Relaxed surfaces of GaInSeS2 (Cmc21)

Miller indices refer to the conventional cell with roughly a = 3.8 Å, b = 19.2 Å, c = 6.2 Å. A slab's termination, or an adsorbate's site, needn't be the most stable one. Unless it was free, the lattice is the bulk crystal's, which may come from another functional.

A (010) slab (4 Ga, 4 In, 8 S and 4 Se atoms), relaxed in r2SCAN+rVV10:
20
Lattice="3.773 0 0 0 6.1913 0 0 0 31.2397" pbc="T T F"
S 0 0.091 6.974
S 1.887 3.23 7.67
Ga 1.887 1.014 7.947
In 0 4.427 8.892
Se 1.887 6.03 10.089
Se 0 2.943 11.253
In 1.887 1.333 12.438
Ga 0 4.111 13.402
S 0 0.139 13.66
S 1.887 3.181 14.367
S 1.887 0.085 16.872
S 0 3.234 17.58
Ga 0 1.016 17.837
In 1.887 4.428 18.802
Se 0 6.039 19.987
Se 1.887 2.934 21.151
In 0 1.332 22.348
Ga 1.887 4.109 23.293
S 1.887 0.134 23.57
S 0 3.187 24.266

A (010) slab (6 Ga, 6 In, 12 S and 6 Se atoms), relaxed in r2SCAN+rVV10 with the first 10 atoms held:
30
Lattice="3.773 0 0 0 6.1913 0 0 0 40.8624" pbc="T T F"
S 1.887 0.09 16.793
S 0 3.235 17.5
Ga 0 1.018 17.745
In 1.887 4.432 18.686
Se 0 6.022 19.87
Se 1.887 2.926 20.992
In 0 1.336 22.177
Ga 1.887 4.114 23.117
S 1.887 0.14 23.363
S 0 3.186 24.07
S 0 0.093 6.897
S 1.887 3.232 7.591
Ga 1.887 1.016 7.869
In 0 4.428 8.814
Se 1.887 6.031 10.011
Se 0 2.943 11.172
In 1.887 1.333 12.357
Ga 0 4.112 13.322
S 0 0.138 13.578
S 1.887 3.181 14.285
S 0 0.086 26.578
S 1.887 3.234 27.285
Ga 1.887 1.016 27.541
In 0 4.428 28.505
Se 1.887 6.039 29.691
Se 0 2.936 30.851
In 1.887 1.332 32.048
Ga 0 4.112 32.993
S 0 0.136 33.272
S 1.887 3.189 33.965
